Relaxed point defects in InScAuAgO4 (R3m)

Each is one defect in a periodic cell, named by the atoms that it adds and removes. Nearby atoms may have rearranged, and its site needn't be the most stable one. Unless it was free, the lattice is the bulk crystal's, which may come from another functional.

In in place of one Au atom (Ag9Au8In10O36Sc9, charge +1, atomic moments summing to 0.8 μB), loosely relaxed in r2SCAN+rVV10:
72
Lattice="-4.864 -8.4246 0 4.864 -8.4246 0 -1.6213 0.9361 12.3869" pbc="T T T"
In 0 -16.837 0.009
In -1.622 -14.038 -0.001
In 3.242 -11.216 0.021
O 0.006 -13.098 1.088
O -1.62 -10.291 1.064
O 1.589 -10.288 1.092
O -3.238 -7.473 1.092
O -0.006 -7.47 1.093
O 3.235 -7.483 1.097
O -1.618 -4.667 1.091
O 1.625 -4.655 1.09
O 0.019 -1.864 1.09
Au 0.028 -13.171 3.144
In -1.423 -10.778 3.122
Au 1.537 -10.275 3.132
Au -3.239 -7.47 3.127
Au -0.017 -7.477 3.131
Au 3.232 -7.489 3.131
Au -1.621 -4.663 3.123
Au 1.639 -4.639 3.137
Au 0.035 -1.851 3.124
O -1.626 -4.673 5.144
O 0.006 -1.863 5.145
O -0.022 -13.103 5.181
O -1.615 -10.316 5.171
O 1.596 -10.289 5.156
O -3.249 -7.485 5.15
O 0.002 -7.499 5.156
O 3.242 -7.487 5.154
O 1.65 -4.665 5.168
Sc -1.621 -6.548 6.147
Sc -0.004 -3.741 6.145
Sc 1.624 -12.17 6.162
Sc -3.243 -9.359 6.154
Sc -0.003 -9.355 6.202
Sc 3.241 -9.358 6.154
Sc -4.863 -6.559 6.172
Sc 1.618 -6.556 6.155
Sc -1.624 -12.174 6.286
O -0.001 -5.611 7.149
O -1.621 -2.806 7.15
O -1.627 -14.066 7.186
O -3.267 -11.225 7.169
O 0.019 -11.235 7.189
O -4.865 -8.432 7.155
O -1.631 -8.414 7.155
O 1.627 -8.422 7.168
O -3.238 -5.616 7.158
Ag -1.632 -14.064 9.246
Ag -3.273 -11.245 9.22
Ag 0.035 -11.226 9.243
Ag -4.879 -8.407 9.216
Ag -1.617 -8.384 9.214
Ag 1.625 -8.419 9.238
Ag -3.234 -5.607 9.221
Ag -0.001 -5.61 9.219
Ag -1.635 -2.802 9.217
O -1.622 -14.034 11.312
O -3.246 -11.244 11.282
O 0.017 -11.223 11.307
O -4.872 -8.396 11.287
O -1.617 -8.397 11.281
O 1.62 -8.416 11.317
O -3.239 -5.603 11.296
O 0 -5.603 11.3
O -1.634 -2.795 11.294
In -4.864 -10.28 12.335
In -1.623 -10.286 12.319
In -3.243 -7.476 12.376
In -0.006 -7.475 12.384
In -4.858 -4.672 12.378
In -1.621 -4.667 12.377

Ag in place of one Sc atom (Ag20Au19In19O76Sc18, charge -1, atomic moments summing to 0.9 μB), relaxed in r2SCAN+rVV10:
152
Lattice="-11.3492 -8.4246 0 1.6213 -14.041 0 -3.2426 -7.4886 12.3869" pbc="T T T"
In -3.242 -16.844 0.005
In -1.62 -14.036 -0.001
In -9.728 -11.233 0.001
In -6.482 -11.234 0.007
In -3.241 -11.23 0
In -11.346 -8.424 -0.001
In -8.102 -8.427 0.003
In -4.861 -8.427 0.012
In -1.617 -8.426 0.026
In -6.48 -5.618 0
In -3.247 -5.611 0.028
In 0.003 -5.613 0.021
In -1.623 -2.804 0.004
O -8.09 -15.909 1.03
O -8.103 -21.53 1.076
O -9.72 -18.721 1.071
O -6.48 -18.719 1.068
O -4.868 -15.908 1.07
O -1.621 -15.906 1.083
O -9.718 -13.104 1.076
O -6.485 -13.111 1.073
O -3.241 -13.103 1.074
O 0.004 -13.103 1.073
O -11.348 -10.294 1.076
O -8.106 -10.299 1.081
O -4.862 -10.301 1.088
O -1.617 -10.304 1.082
O -6.485 -7.488 1.083
O -3.247 -7.491 1.096
O 0.013 -7.493 1.086
O -4.87 -4.673 1.088
O -1.62 -4.668 1.093
Au -8.103 -21.531 3.127
Au -9.735 -18.739 3.127
Au -6.478 -18.725 3.121
Au -3.246 -18.715 3.14
Au -8.189 -15.966 3.069
Au -11.369 -15.918 3.138
Au -4.838 -15.908 3.123
Au -1.618 -15.903 3.137
Au -9.72 -13.103 3.127
Au -6.471 -13.084 3.126
Au -3.23 -13.095 3.126
Au 0.01 -13.103 3.123
Au -11.338 -10.299 3.125
Au -8.101 -10.298 3.134
Au -4.855 -10.297 3.143
Au -1.613 -10.298 3.132
Au -6.484 -7.491 3.133
Au -3.248 -7.485 3.143
Au -1.625 -4.669 3.141
O -8.364 -16.061 5.051
O -4.767 -15.931 5.133
O -6.452 -13.013 5.136
O -9.708 -24.342 5.154
O -11.333 -21.525 5.152
O -8.097 -21.532 5.158
O -9.751 -18.751 5.162
O -6.479 -18.726 5.152
O -3.239 -18.718 5.17
O -11.394 -15.914 5.171
O -1.605 -15.905 5.168
O -9.726 -13.099 5.156
O -3.217 -13.088 5.153
O -8.094 -10.295 5.166
O -4.849 -10.284 5.174
O -1.612 -10.288 5.16
O -6.48 -7.489 5.165
O -3.245 -7.472 5.171
O -1.623 -4.673 5.169
Sc -11.33 -23.4 6.136
Sc -8.116 -17.769 6.134
Sc -9.719 -14.994 6.136
Sc -3.232 -9.35 6.149
Sc -8.09 -23.405 6.15
Sc -9.721 -20.596 6.158
Sc -6.483 -20.584 6.155
Sc -11.346 -17.782 6.158
Sc -4.876 -17.757 6.156
Sc -1.623 -17.772 6.155
Ag -6.479 -14.973 6.2
Sc -3.236 -14.946 6.195
Sc -11.337 -12.173 6.156
Sc -8.086 -12.192 6.16
Sc -4.835 -12.177 6.199
Sc -1.608 -12.163 6.157
Sc -6.475 -9.364 6.158
Sc -4.867 -6.543 6.159
Sc -1.626 -6.543 6.171
O -11.338 -25.268 7.16
O -9.711 -22.473 7.159
O -6.477 -22.462 7.167
O -11.34 -19.658 7.172
O -8.108 -19.675 7.161
O -4.86 -19.659 7.164
O -6.497 -16.971 7.212
O -9.745 -16.861 7.186
O -3.232 -16.849 7.177
O -11.365 -14.034 7.165
O -8.221 -13.989 7.214
O -1.554 -14.029 7.161
O -9.723 -11.224 7.161
O -6.481 -11.221 7.181
O -3.197 -11.187 7.169
O -4.859 -8.416 7.171
O -1.623 -8.417 7.177
O -3.25 -5.603 7.176
O -4.562 -13.867 7.311
Ag -11.34 -25.274 9.214
Ag -9.716 -22.465 9.212
Ag -6.478 -22.463 9.224
Ag -11.343 -19.652 9.225
Ag -8.104 -19.651 9.218
Ag -4.866 -19.65 9.222
Ag -1.622 -19.65 9.229
Ag -9.73 -16.853 9.234
Ag -6.49 -16.869 9.244
Ag -12.969 -16.846 9.23
Ag -3.247 -16.85 9.231
Ag -11.34 -14.043 9.22
Ag -8.124 -14.038 9.246
Ag -1.603 -14.028 9.219
Ag -9.715 -11.235 9.217
Ag -6.483 -11.232 9.236
Ag -3.224 -11.221 9.228
Ag -4.86 -8.42 9.227
Ag -4.77 -13.983 9.302
O -11.345 -25.281 11.284
O -8.094 -25.277 11.292
O -12.979 -22.458 11.294
O -9.717 -22.46 11.282
O -6.481 -22.464 11.297
O -8.104 -19.651 11.296
O -4.86 -19.653 11.297
O -1.616 -19.658 11.299
O -11.346 -19.649 11.297
O -9.722 -16.85 11.308
O -12.967 -16.849 11.302
O -6.48 -16.841 11.314
O -3.246 -16.846 11.303
O -11.342 -14.045 11.297
O -8.097 -14.043 11.316
O -6.485 -11.234 11.311
O -3.245 -11.233 11.306
O -4.863 -8.422 11.3
O -4.873 -14.041 11.352
In -11.342 -27.147 12.383
In -12.966 -24.337 12.373
In -9.718 -24.339 12.366
In -11.346 -21.526 12.368
In -8.104 -21.526 12.383
In -3.237 -18.718 12.385
